Relaxed structures from a DFT study of N on Se's site in free-standing monolayer 1T-SnSe2

They can include metastable forms and reference structures, such as a clean host or a free molecule. Learned potentials proposed many of the starting structures, and made any amorphous part.

A slab (NSe71Sn36, charge -1), relaxed in HSE06:
108
Lattice="22.9362 0 0 -11.4681 19.8634 0 0 0 19" pbc="T T F"
Se 2.013 1.047 7.812
Se 20.923 1.047 7.815
Se -0.001 4.529 7.816
Se 5.776 1.099 7.997
Se 17.162 1.1 7.999
Se 3.788 4.394 7.995
Se 7.64 4.412 8.044
Se 15.296 4.412 8.044
Se 19.148 4.394 7.995
Se 5.73 7.721 8.044
Se 17.206 7.721 8.044
Se -1.928 7.761 7.999
Se 1.928 7.761 7.999
Se 9.558 14.352 8.043
Se 13.378 14.351 8.043
Se -7.621 17.624 7.996
Se 7.621 17.625 7.998
Se 11.468 17.698 7.994
Se 9.566 1.102 8.06
Se 13.37 1.102 8.061
Se 11.468 4.411 8.065
Se 9.556 7.724 8.06
Se 13.38 7.724 8.06
Se -3.826 11.044 8.06
Se 0 11.048 8.051
Se 3.826 11.044 8.06
Se 7.643 11.037 8.064
Se 11.468 11.036 8.06
Se 15.293 11.037 8.064
Se -5.728 14.339 8.059
Se -1.911 14.346 8.07
Se 1.911 14.346 8.07
Se 5.728 14.339 8.06
Se -3.81 17.649 8.05
Se 3.811 17.65 8.052
Se 0 17.656 8.07
Sn 3.803 0.012 9.494
Sn 19.134 0.012 9.498
Sn 0 0.236 9.463
Sn -1.71 3.194 9.468
Sn 1.709 3.194 9.465
Sn 0 6.598 9.498
Sn 7.633 0.006 9.604
Sn 11.468 0.005 9.63
Sn 15.303 0.006 9.605
Sn 5.662 3.304 9.563
Sn 9.537 3.311 9.617
Sn 13.398 3.312 9.617
Sn 17.273 3.305 9.564
Sn -3.783 6.562 9.563
Sn 3.783 6.562 9.564
Sn 7.626 6.61 9.605
Sn 11.468 6.618 9.618
Sn 15.31 6.61 9.605
Sn -5.726 9.915 9.616
Sn -1.91 9.918 9.604
Sn 1.91 9.918 9.605
Sn 5.725 9.915 9.616
Sn 9.554 9.934 9.618
Sn 13.382 9.934 9.618
Sn -3.827 13.24 9.629
Sn 0 13.237 9.627
Sn 3.827 13.24 9.629
Sn -7.656 13.259 9.615
Sn 7.656 13.259 9.616
Sn 11.468 13.266 9.604
Sn -9.588 16.618 9.562
Sn -5.745 16.561 9.603
Sn -1.916 16.555 9.627
Sn 1.916 16.556 9.627
Sn 5.746 16.561 9.604
Sn 9.588 16.619 9.562
N 0 2.207 10.212
Se 3.71 2.19 11.06
Se 19.226 2.192 11.062
Se -1.842 5.428 11.061
Se 1.841 5.426 11.061
Se 5.704 5.5 11.146
Se 17.232 5.501 11.147
Se 0 8.79 11.13
Se 11.468 15.485 11.145
Se -5.767 18.779 11.128
Se 5.767 18.779 11.13
Se -9.599 18.867 11.058
Se 9.601 18.867 11.06
Se 7.598 2.216 11.152
Se 11.468 2.216 11.181
Se 15.338 2.216 11.154
Se 9.546 5.519 11.175
Se 13.389 5.519 11.176
Se -3.807 8.782 11.152
Se 3.806 8.782 11.153
Se 7.641 8.819 11.175
Se 11.468 8.829 11.18
Se 15.295 8.82 11.175
Se -5.741 12.135 11.18
Se -1.913 12.126 11.181
Se 1.913 12.126 11.181
Se 5.741 12.135 11.18
Se 9.562 12.148 11.175
Se 13.374 12.148 11.174
Se 0 15.449 11.188
Se -7.677 15.487 11.151
Se -3.834 15.454 11.18
Se 3.835 15.454 11.181
Se 7.677 15.487 11.152
Se -1.921 18.767 11.181
Se 1.921 18.767 11.182

A slab (NSe71Sn36, charge -2, net moment 1 μB), relaxed in r2SCAN+rVV10:
108
Lattice="22.8928 0 0 -11.4464 19.8258 0 0 0 19" pbc="T T F"
Se 1.996 1.049 7.797
Se 20.896 1.048 7.797
Se 0 4.507 7.797
Se 5.768 1.101 7.985
Se 9.538 1.106 8.045
Se 13.354 1.106 8.046
Se 17.124 1.101 7.985
Se 3.779 4.383 7.985
Se 7.624 4.393 8.034
Se 15.268 4.393 8.034
Se 19.113 4.383 7.985
Se -1.932 7.747 7.985
Se 1.931 7.747 7.985
Se 5.71 7.708 8.034
Se 17.182 7.708 8.034
Se -3.821 11.009 8.045
Se 0 11.025 8.037
Se 3.82 11.009 8.046
Se -5.729 14.315 8.045
Se 5.728 14.314 8.046
Se 9.532 14.328 8.034
Se 13.36 14.328 8.033
Se -7.61 17.581 7.985
Se -3.805 17.615 8.037
Se 3.804 17.615 8.037
Se 7.609 17.581 7.985
Se 11.446 17.663 7.985
Se 11.446 4.402 8.056
Se 9.546 7.713 8.052
Se 13.345 7.713 8.051
Se 7.628 11.013 8.056
Se 11.446 11.003 8.051
Se 15.263 11.013 8.055
Se -1.899 14.322 8.053
Se 1.898 14.322 8.054
Se -0.001 17.61 8.054
Sn 3.794 0.011 9.497
Sn 19.098 0.011 9.497
Sn -0.001 0.232 9.468
Sn -1.706 3.186 9.468
Sn 1.705 3.186 9.469
Sn -0.001 6.582 9.497
Sn 7.618 0.004 9.605
Sn 11.446 0.003 9.631
Sn 15.274 0.004 9.605
Sn 5.651 3.297 9.569
Sn 9.519 3.303 9.622
Sn 13.373 3.303 9.622
Sn 17.241 3.297 9.569
Sn -3.775 6.547 9.569
Sn 3.774 6.547 9.569
Sn 7.611 6.595 9.613
Sn 11.446 6.604 9.626
Sn 15.281 6.595 9.613
Sn -5.714 9.894 9.621
Sn -1.907 9.897 9.605
Sn 1.906 9.897 9.605
Sn 5.713 9.894 9.622
Sn 9.536 9.913 9.626
Sn 13.356 9.913 9.626
Sn -7.641 13.232 9.621
Sn -3.82 13.213 9.63
Sn -0.001 13.21 9.627
Sn 3.819 13.213 9.631
Sn 7.64 13.232 9.622
Sn 11.446 13.238 9.612
Sn -5.735 16.528 9.605
Sn -1.913 16.522 9.627
Sn 1.912 16.522 9.627
Sn 5.734 16.528 9.606
Sn -9.57 16.585 9.568
Sn 9.569 16.585 9.569
N -0.001 2.202 10.256
Se 3.699 2.192 11.08
Se 19.192 2.192 11.08
Se -1.843 5.41 11.08
Se 1.842 5.41 11.08
Se -0.001 8.779 11.147
Se -5.75 18.737 11.147
Se 5.749 18.737 11.147
Se -9.589 18.827 11.08
Se 9.588 18.827 11.08
Se 7.581 2.209 11.171
Se 11.446 2.219 11.201
Se 15.311 2.209 11.171
Se 5.682 5.482 11.17
Se 9.536 5.5 11.199
Se 13.355 5.5 11.199
Se 17.21 5.482 11.169
Se -3.798 8.764 11.171
Se 3.797 8.763 11.171
Se 7.625 8.811 11.199
Se 11.446 8.81 11.203
Se 15.267 8.811 11.198
Se -5.739 12.105 11.201
Se -1.9 12.095 11.198
Se 1.898 12.095 11.199
Se 5.738 12.105 11.202
Se 9.534 12.118 11.199
Se 13.357 12.118 11.198
Se -3.828 15.435 11.198
Se -0.001 15.418 11.202
Se 3.826 15.435 11.199
Se -7.663 15.457 11.17
Se 7.661 15.457 11.171
Se 11.446 15.465 11.169
Se -1.929 18.724 11.198
Se 1.928 18.724 11.199

A slab (NSe71Sn36, charge +2, net moment 1 μB), relaxed in HSE06:
108
Lattice="22.9362 0 0 -11.4681 19.8634 0 0 0 19" pbc="T T F"
Se 2.27 0.918 7.648
Se 18.924 4.53 7.922
Se 11.5 17.671 8.008
Se 17.166 1.118 8.1
Se 21.006 1.145 8.09
Se -0.038 4.423 8.117
Se 3.83 4.392 8.051
Se 7.645 4.401 8.131
Se 11.439 4.415 8.146
Se 15.213 4.436 8.1
Se 5.722 7.718 8.141
Se 9.538 7.727 8.131
Se 13.342 7.743 8.122
Se -1.935 7.751 8.135
Se 17.149 7.781 8.11
Se 7.629 11.036 8.145
Se 11.455 11.039 8.116
Se 15.281 11.054 8.142
Se 13.397 14.347 8.102
Se 9.555 14.352 8.1
Se -7.546 17.611 8.14
Se 7.656 17.678 8.126
Se 5.818 1.048 8.152
Se 9.587 1.088 8.177
Se 13.371 1.102 8.162
Se 1.899 7.705 8.178
Se -3.819 11.037 8.181
Se 0.008 11.02 8.206
Se 3.812 11.023 8.195
Se -5.698 14.322 8.173
Se -1.887 14.328 8.213
Se 1.92 14.334 8.207
Se 5.732 14.35 8.169
Se -3.772 17.628 8.206
Se 0.022 17.643 8.203
Se 3.832 17.655 8.171
N 1.213 1.512 8.971
Sn 20.747 3.473 9.349
Sn 11.41 19.729 9.549
Sn 17.1 3.335 9.631
Sn 1.997 3.432 9.58
Sn 19.04 6.697 9.649
Sn -9.508 16.52 9.647
Sn 9.553 16.54 9.643
Sn 15.275 0.003 9.717
Sn 19.064 0.025 9.659
Sn 5.782 3.286 9.679
Sn 9.564 3.307 9.727
Sn 13.343 3.32 9.713
Sn 3.832 6.633 9.699
Sn 7.644 6.623 9.697
Sn 11.444 6.632 9.702
Sn 15.24 6.65 9.677
Sn -0.048 6.653 9.705
Sn 5.733 9.934 9.731
Sn 9.545 9.938 9.695
Sn 13.358 9.945 9.695
Sn 17.175 9.956 9.724
Sn -7.638 13.235 9.714
Sn 7.644 13.243 9.704
Sn 11.465 13.242 9.662
Sn 5.732 16.555 9.726
Sn -7.447 19.747 9.749
Sn -1.923 9.943 9.752
Sn 1.908 9.933 9.772
Sn -3.803 13.221 9.764
Sn 0.015 13.232 9.782
Sn 3.828 13.239 9.761
Sn -5.666 16.488 9.753
Sn -1.87 16.528 9.779
Sn 1.927 16.545 9.764
Sn -3.735 19.836 9.759
Sn 0.027 19.856 9.755
Se 3.762 2.159 11.144
Se 19.164 2.283 11.134
Se -9.553 18.826 11.123
Se -1.961 5.426 11.155
Se 5.693 5.477 11.243
Se 17.186 5.52 11.199
Se 11.477 15.509 11.199
Se 9.599 18.875 11.225
Se 7.638 2.205 11.293
Se 11.47 2.214 11.304
Se 15.3 2.228 11.264
Se 1.828 5.417 11.269
Se 9.531 5.52 11.274
Se 13.363 5.532 11.263
Se -3.844 8.808 11.287
Se -0.021 8.789 11.315
Se 3.81 8.782 11.305
Se 7.635 8.82 11.273
Se 11.448 8.842 11.262
Se 15.264 8.835 11.265
Se -5.747 12.136 11.307
Se -1.905 12.117 11.339
Se 1.923 12.124 11.341
Se 5.749 12.14 11.301
Se 9.562 12.165 11.251
Se 13.358 12.166 11.254
Se -3.798 15.423 11.343
Se 0.028 15.439 11.348
Se -7.655 15.455 11.276
Se 3.851 15.457 11.319
Se 7.684 15.492 11.259
Se -1.873 18.751 11.342
Se 1.941 18.767 11.317
Se 5.763 18.795 11.27
Se -5.67 18.718 11.352

A slab (NSe71Sn36, charge +1), relaxed in HSE06:
108
Lattice="22.9362 0 0 -11.4681 19.8634 0 0 0 19" pbc="T T F"
Se 2.044 1.026 7.682
Se 20.894 1.027 7.68
Se 0 4.57 7.683
Se 3.818 4.415 7.939
Se 19.117 4.414 7.94
Se 11.469 17.657 7.947
Se 5.822 1.096 7.983
Se 17.111 1.096 7.981
Se -1.951 7.807 7.992
Se 1.949 7.808 7.99
Se -7.595 17.579 7.991
Se 7.596 17.578 7.987
Se 9.585 1.11 8.15
Se 13.348 1.11 8.149
Se 7.673 4.424 8.102
Se 15.263 4.425 8.102
Se 5.755 7.747 8.107
Se 17.181 7.747 8.11
Se -0.001 11.073 8.138
Se 9.55 14.316 8.115
Se 13.386 14.316 8.116
Se -3.791 17.635 8.133
Se 3.79 17.635 8.13
Se 11.467 4.42 8.173
Se 9.569 7.734 8.175
Se 13.367 7.734 8.176
Se 7.649 11.035 8.184
Se 11.467 11.023 8.182
Se 15.288 11.035 8.186
Se -3.843 11.057 8.163
Se 3.844 11.059 8.16
Se -5.725 14.314 8.163
Se -1.916 14.342 8.195
Se 1.915 14.343 8.193
Se 5.726 14.315 8.159
Se -0.001 17.659 8.188
Sn -0.001 0.237 9.305
Sn -1.706 3.192 9.302
Sn 1.706 3.193 9.303
Sn 3.804 0.011 9.401
Sn 19.131 0.01 9.395
Sn 0 6.599 9.406
Sn 5.663 3.301 9.542
Sn 17.272 3.3 9.543
Sn 3.778 6.566 9.547
Sn -3.779 6.565 9.551
Sn -9.583 16.619 9.556
Sn 9.583 16.619 9.554
Sn 7.637 -0.002 9.666
Sn 9.539 3.311 9.729
Sn 13.397 3.311 9.727
Sn 7.632 6.614 9.687
Sn 11.468 6.624 9.747
Sn 15.303 6.614 9.688
Sn -5.725 9.916 9.743
Sn -1.905 9.925 9.678
Sn 1.905 9.926 9.674
Sn 5.725 9.917 9.739
Sn -7.655 13.258 9.745
Sn 7.654 13.258 9.743
Sn 11.468 13.257 9.698
Sn -5.736 16.561 9.675
Sn -1.91 16.552 9.749
Sn 1.91 16.553 9.747
Sn 5.736 16.561 9.671
Sn 3.83 19.861 9.664
Sn 9.559 9.931 9.754
Sn 13.377 9.931 9.753
Sn -3.819 13.245 9.773
Sn 0 13.244 9.752
Sn 3.819 13.246 9.77
Sn -0.001 19.859 9.76
N 0 2.208 10.034
Se 3.652 2.2 10.986
Se 19.281 2.195 10.984
Se -1.819 5.372 10.99
Se 1.818 5.376 10.989
Se -9.632 18.915 10.992
Se 9.632 18.915 10.989
Se 5.829 18.818 11.146
Se 7.549 2.219 11.207
Se 15.386 2.218 11.205
Se 5.667 5.479 11.171
Se 17.268 5.477 11.173
Se -3.784 8.739 11.218
Se 0.001 8.716 11.156
Se 3.784 8.739 11.214
Se -7.701 15.528 11.22
Se 7.701 15.529 11.217
Se 11.468 15.528 11.182
Se -5.83 18.818 11.15
Se 11.468 2.213 11.294
Se 9.53 5.514 11.286
Se 13.406 5.514 11.286
Se 7.629 8.805 11.292
Se 11.468 8.826 11.32
Se 15.305 8.805 11.294
Se -5.738 12.136 11.31
Se -1.904 12.102 11.299
Se 1.905 12.102 11.297
Se 5.738 12.137 11.307
Se 9.567 12.162 11.297
Se 13.368 12.162 11.298
Se -3.851 15.475 11.297
Se 0 15.451 11.317
Se 3.851 15.476 11.294
Se -1.947 18.775 11.289
Se 1.946 18.775 11.288

A slab (NSe71Sn36, charge +1), relaxed in HSE06:
108
Lattice="22.9362 0 0 -11.4681 19.8634 0 0 0 19" pbc="T T F"
Se 2.291 0.883 7.698
Se 18.898 4.538 7.884
Se 5.92 1.074 8.008
Se 3.79 4.38 7.988
Se -0.06 4.452 8.047
Se -7.528 17.509 8.011
Se 11.482 17.702 7.993
Se 9.631 1.085 8.118
Se 13.383 1.102 8.141
Se 17.147 1.117 8.084
Se 20.96 1.137 8.052
Se 7.65 4.412 8.063
Se 11.444 4.418 8.107
Se 15.208 4.437 8.077
Se 1.896 7.716 8.106
Se 5.715 7.721 8.077
Se 9.539 7.735 8.088
Se 13.339 7.748 8.091
Se -1.952 7.765 8.082
Se 17.141 7.786 8.077
Se -3.82 11.034 8.141
Se 3.812 11.034 8.145
Se 7.628 11.046 8.108
Se 11.451 11.047 8.09
Se 15.275 11.055 8.109
Se -5.682 14.29 8.12
Se 13.383 14.343 8.068
Se 5.731 14.358 8.147
Se 9.551 14.365 8.081
Se -3.75 17.614 8.116
Se 7.646 17.675 8.112
Se 0.004 11.025 8.156
Se -1.88 14.32 8.166
Se 1.925 14.338 8.174
Se 0.038 17.642 8.166
Se 3.835 17.658 8.158
N 1.035 1.608 8.843
Sn 20.75 3.469 9.273
Sn 1.975 3.37 9.541
Sn -7.52 19.791 9.493
Sn 11.449 19.778 9.548
Sn 19.075 0.042 9.633
Sn 5.769 3.254 9.581
Sn 17.102 3.337 9.609
Sn -0.054 6.633 9.627
Sn 3.816 6.601 9.618
Sn 7.631 6.613 9.634
Sn 15.236 6.653 9.646
Sn 19.04 6.694 9.607
Sn 11.468 13.259 9.638
Sn -9.49 16.55 9.586
Sn 9.571 16.569 9.623
Sn 15.278 0.01 9.704
Sn 9.556 3.302 9.668
Sn 13.34 3.321 9.686
Sn 11.437 6.633 9.662
Sn -1.926 9.938 9.702
Sn 1.906 9.921 9.707
Sn 5.727 9.924 9.674
Sn 9.541 9.941 9.655
Sn 13.353 9.953 9.664
Sn 17.173 9.96 9.687
Sn -7.639 13.247 9.672
Sn -3.808 13.224 9.72
Sn 0.014 13.231 9.737
Sn 3.83 13.238 9.726
Sn 7.648 13.253 9.676
Sn -5.68 16.504 9.655
Sn -1.877 16.533 9.718
Sn 1.928 16.547 9.738
Sn 5.741 16.563 9.711
Sn -3.754 19.841 9.652
Sn 0.023 19.86 9.719
Se 3.797 2.162 11.064
Se 19.161 2.31 11.1
Se -1.973 5.425 11.097
Se -9.528 18.805 11.068
Se 7.642 2.202 11.211
Se 15.295 2.239 11.245
Se 1.818 5.409 11.191
Se 5.69 5.463 11.157
Se 9.525 5.519 11.218
Se 13.354 5.539 11.229
Se 17.178 5.532 11.167
Se -3.847 8.808 11.244
Se -0.022 8.777 11.246
Se 3.805 8.764 11.233
Se 7.627 8.813 11.216
Se 11.442 8.842 11.224
Se 15.26 8.839 11.23
Se 9.561 12.161 11.219
Se 13.362 12.165 11.222
Se -7.642 15.454 11.215
Se 7.692 15.497 11.237
Se 11.493 15.515 11.163
Se -5.74 18.765 11.173
Se 9.604 18.897 11.198
Se 11.463 2.222 11.266
Se -5.748 12.134 11.268
Se -1.908 12.116 11.291
Se 1.92 12.112 11.29
Se 5.748 12.13 11.258
Se -3.811 15.443 11.272
Se 0.019 15.438 11.302
Se 3.85 15.454 11.292
Se -1.9 18.753 11.271
Se 1.931 18.769 11.291
Se 5.766 18.805 11.251

A slab (NSe71Sn36, net moment 1 μB), relaxed in HSE06:
108
Lattice="22.9362 0 0 -11.4681 19.8634 0 0 0 19" pbc="T T F"
Se 1.966 1.072 7.815
Se 20.967 1.072 7.819
Se -0.002 4.48 7.818
Se 3.825 4.418 7.944
Se 19.11 4.416 7.947
Se 11.467 17.653 7.944
Se 5.759 1.109 7.969
Se 9.563 1.111 8.03
Se 13.375 1.111 8.033
Se 17.177 1.109 7.976
Se 7.651 4.421 8.022
Se 15.285 4.42 8.025
Se -1.928 7.744 7.974
Se 1.928 7.744 7.975
Se 5.742 7.728 8.025
Se 17.194 7.726 8.024
Se -3.831 11.036 8.032
Se 0 11.039 8.018
Se 3.832 11.037 8.036
Se -5.738 14.337 8.029
Se -1.914 14.343 8.029
Se 1.915 14.344 8.033
Se 5.737 14.338 8.037
Se 9.558 14.338 8.026
Se 13.376 14.338 8.022
Se -7.638 17.632 7.969
Se 7.636 17.633 7.976
Se -3.819 17.654 8.012
Se 0.001 17.66 8.03
Se 3.82 17.654 8.019
Se 11.469 4.42 8.051
Se 9.561 7.728 8.056
Se 13.375 7.727 8.056
Se 7.649 11.034 8.055
Se 11.467 11.03 8.056
Se 15.286 11.032 8.05
Sn 0 0.103 9.402
Sn -1.823 3.26 9.405
Sn 1.822 3.26 9.401
Sn 3.817 0.003 9.475
Sn 19.119 0.003 9.482
Sn 5.697 3.311 9.536
Sn 17.238 3.312 9.541
Sn -3.806 6.589 9.54
Sn 0 6.616 9.48
Sn 3.805 6.589 9.54
Sn -9.576 16.584 9.536
Sn 9.576 16.585 9.54
Sn 7.64 0.003 9.569
Sn 11.468 0.003 9.596
Sn 15.296 0.003 9.576
Sn 9.546 3.313 9.599
Sn 13.39 3.313 9.602
Sn 7.637 6.616 9.596
Sn 11.468 6.62 9.619
Sn 15.299 6.617 9.597
Sn -1.911 9.926 9.575
Sn 1.911 9.926 9.576
Sn 5.73 9.922 9.604
Sn 9.555 9.933 9.621
Sn 13.381 9.933 9.619
Sn 17.205 9.922 9.601
Sn -3.825 13.241 9.595
Sn 0 13.24 9.589
Sn 3.825 13.241 9.601
Sn -7.652 13.251 9.598
Sn 7.652 13.251 9.605
Sn 11.468 13.252 9.596
Sn -5.739 16.556 9.569
Sn -1.914 16.554 9.586
Sn 1.913 16.554 9.59
Sn 5.739 16.557 9.578
N 0 2.207 10.095
Se 3.705 2.197 11.03
Se 19.231 2.198 11.036
Se -1.844 5.421 11.035
Se 1.844 5.419 11.034
Se -9.607 18.867 11.031
Se 9.609 18.867 11.035
Se 7.596 2.208 11.129
Se 15.339 2.209 11.134
Se 5.699 5.496 11.125
Se 17.237 5.498 11.127
Se -3.8 8.786 11.133
Se -0.001 8.789 11.107
Se 3.798 8.784 11.135
Se -1.91 12.129 11.148
Se -7.67 15.492 11.128
Se -3.832 15.457 11.145
Se -0.002 15.45 11.15
Se 7.672 15.492 11.136
Se 11.47 15.491 11.125
Se -5.768 18.779 11.1
Se -1.923 18.763 11.145
Se 1.92 18.764 11.149
Se 5.768 18.78 11.108
Se 11.467 2.206 11.161
Se 9.543 5.512 11.17
Se 13.392 5.512 11.171
Se 7.634 8.818 11.172
Se 11.469 8.828 11.185
Se 15.302 8.82 11.17
Se -5.733 12.14 11.16
Se 1.908 12.129 11.151
Se 5.733 12.139 11.166
Se 9.56 12.153 11.172
Se 13.378 12.154 11.169
Se 3.83 15.457 11.152

A slab (NSe71Sn36, net moment 1 μB), relaxed in HSE06:
108
Lattice="22.9362 0 0 -11.4681 19.8634 0 0 0 19" pbc="T T F"
Se 2.29 0.887 7.709
Se 18.9 4.539 7.882
Se 5.916 1.069 8.009
Se 20.963 1.121 8.045
Se 3.785 4.381 8.002
Se -7.521 17.519 8.003
Se 11.479 17.708 7.988
Se 9.632 1.083 8.113
Se 13.382 1.091 8.13
Se 17.15 1.114 8.073
Se 7.659 4.419 8.069
Se 11.438 4.421 8.104
Se 15.217 4.444 8.066
Se -0.043 4.46 8.054
Se 1.894 7.698 8.113
Se 5.718 7.715 8.086
Se 9.536 7.721 8.089
Se 13.34 7.746 8.086
Se -1.944 7.763 8.081
Se 17.14 7.773 8.067
Se -3.808 11.037 8.131
Se 3.824 11.035 8.144
Se 7.621 11.047 8.106
Se 11.459 11.052 8.083
Se 15.272 11.056 8.098
Se -5.676 14.291 8.107
Se 5.732 14.342 8.137
Se 13.384 14.331 8.057
Se 9.555 14.363 8.073
Se -3.753 17.617 8.104
Se 3.83 17.661 8.143
Se 7.658 17.685 8.099
Se 0.001 11.024 8.151
Se -1.878 14.306 8.152
Se 1.932 14.332 8.164
Se 0.05 17.648 8.152
N 1.033 1.612 8.856
Sn 20.759 3.464 9.272
Sn -7.517 19.789 9.495
Sn 11.452 19.776 9.549
Sn 19.078 0.042 9.624
Sn 5.772 3.253 9.59
Sn 17.106 3.335 9.6
Sn 1.979 3.369 9.559
Sn -0.054 6.631 9.637
Sn 3.819 6.6 9.631
Sn 7.633 6.611 9.643
Sn 15.239 6.651 9.637
Sn 19.044 6.692 9.603
Sn 11.471 13.258 9.63
Sn -9.488 16.549 9.578
Sn -5.675 16.501 9.642
Sn 9.574 16.567 9.615
Sn -3.749 19.837 9.646
Sn 15.282 0.007 9.691
Sn 9.559 3.3 9.669
Sn 13.344 3.319 9.68
Sn 11.439 6.632 9.661
Sn -1.922 9.935 9.698
Sn 1.911 9.917 9.711
Sn 5.73 9.922 9.679
Sn 9.544 9.939 9.655
Sn 13.356 9.952 9.657
Sn 17.177 9.958 9.678
Sn -7.635 13.245 9.659
Sn -3.803 13.221 9.708
Sn 0.02 13.226 9.728
Sn 3.835 13.235 9.72
Sn 7.652 13.251 9.671
Sn -1.869 16.528 9.703
Sn 1.935 16.543 9.724
Sn 5.746 16.56 9.7
Sn 0.028 19.857 9.709
Se 3.798 2.145 11.077
Se 19.151 2.298 11.096
Se -1.974 5.436 11.101
Se -9.518 18.809 11.07
Se 7.652 2.19 11.213
Se 15.306 2.23 11.237
Se 1.817 5.404 11.207
Se 5.699 5.469 11.171
Se 9.53 5.516 11.221
Se 13.361 5.546 11.225
Se 17.177 5.531 11.159
Se -3.838 8.804 11.24
Se 3.82 8.757 11.244
Se 7.625 8.804 11.223
Se 11.456 8.837 11.223
Se 15.256 8.831 11.223
Se 9.569 12.173 11.216
Se 13.366 12.165 11.212
Se -7.63 15.451 11.203
Se 7.707 15.489 11.231
Se 11.492 15.505 11.156
Se -5.733 18.757 11.166
Se 5.773 18.813 11.241
Se 9.607 18.896 11.194
Se 11.461 2.208 11.261
Se -0.028 8.769 11.253
Se -5.741 12.145 11.257
Se -1.906 12.116 11.283
Se 1.929 12.124 11.289
Se 5.751 12.132 11.257
Se -3.811 15.434 11.261
Se 0.032 15.432 11.291
Se 3.847 15.444 11.283
Se -1.891 18.756 11.263
Se 1.936 18.766 11.279

A slab (NSe71Sn36, charge -1), relaxed in HSE06:
108
Lattice="22.9362 0 0 -11.4681 19.8634 0 0 0 19" pbc="T T F"
Se 2.014 1.044 7.81
Se 20.922 1.045 7.809
Se 0 4.533 7.809
Se 5.777 1.099 7.999
Se 17.159 1.1 7.997
Se 3.789 4.395 7.991
Se 7.64 4.412 8.047
Se 15.296 4.413 8.047
Se 19.146 4.395 7.991
Se 5.73 7.721 8.044
Se 17.206 7.721 8.047
Se -1.929 7.764 7.998
Se 1.928 7.764 7.997
Se 9.558 14.351 8.043
Se 13.379 14.351 8.045
Se -7.62 17.622 7.999
Se 7.62 17.622 7.995
Se 11.468 17.694 7.99
Se 9.566 1.102 8.065
Se 13.369 1.102 8.063
Se 11.468 4.41 8.069
Se 9.556 7.724 8.063
Se 13.38 7.724 8.064
Se -3.826 11.045 8.064
Se 3.825 11.045 8.061
Se 7.642 11.037 8.065
Se 11.468 11.036 8.063
Se 15.294 11.037 8.069
Se -0.001 11.05 8.053
Se -5.727 14.339 8.064
Se -1.912 14.347 8.074
Se 1.91 14.347 8.072
Se 5.727 14.338 8.06
Se -3.811 17.65 8.055
Se 3.81 17.65 8.051
Se -0.001 17.657 8.074
Sn 3.802 0.012 9.495
Sn 19.133 0.012 9.492
Sn 0 0.234 9.457
Sn -1.709 3.194 9.458
Sn 1.708 3.194 9.457
Sn 0 6.598 9.494
Sn 7.632 0.006 9.608
Sn 11.468 0.005 9.634
Sn 15.303 0.006 9.605
Sn 5.663 3.304 9.565
Sn 9.538 3.311 9.621
Sn 13.399 3.311 9.621
Sn 17.273 3.304 9.564
Sn -3.782 6.564 9.564
Sn 3.781 6.564 9.562
Sn 7.625 6.61 9.607
Sn 11.468 6.618 9.622
Sn 15.311 6.61 9.609
Sn -5.725 9.915 9.622
Sn -1.91 9.918 9.606
Sn 1.91 9.918 9.604
Sn 5.724 9.915 9.617
Sn 9.554 9.934 9.62
Sn 13.382 9.934 9.622
Sn -3.827 13.24 9.634
Sn 0 13.237 9.629
Sn 3.827 13.24 9.63
Sn -7.655 13.259 9.621
Sn 7.655 13.259 9.617
Sn 11.468 13.267 9.606
Sn -9.587 16.617 9.563
Sn -5.746 16.561 9.608
Sn -1.916 16.556 9.631
Sn 1.916 16.556 9.629
Sn 5.745 16.561 9.603
Sn 9.586 16.618 9.561
N 0 2.208 10.199
Se 3.709 2.191 11.059
Se 19.227 2.191 11.058
Se -1.841 5.427 11.059
Se 1.84 5.428 11.058
Se 5.702 5.501 11.146
Se 17.233 5.5 11.147
Se 0 8.788 11.13
Se 11.467 15.485 11.145
Se -5.77 18.78 11.132
Se 5.769 18.78 11.128
Se -9.601 18.866 11.059
Se 9.599 18.866 11.057
Se 7.597 2.217 11.157
Se 11.468 2.216 11.186
Se 15.339 2.216 11.155
Se 9.546 5.519 11.179
Se 13.39 5.518 11.179
Se -3.806 8.782 11.156
Se 3.806 8.783 11.153
Se 7.64 8.82 11.177
Se 11.468 8.829 11.184
Se 15.295 8.819 11.179
Se -5.742 12.135 11.186
Se -1.912 12.126 11.184
Se 1.913 12.126 11.182
Se 5.741 12.135 11.182
Se 9.562 12.148 11.176
Se 13.373 12.148 11.178
Se 0 15.449 11.191
Se -7.678 15.486 11.156
Se -3.835 15.455 11.185
Se 3.835 15.455 11.182
Se 7.677 15.486 11.152
Se -1.922 18.768 11.186
Se 1.923 18.767 11.184
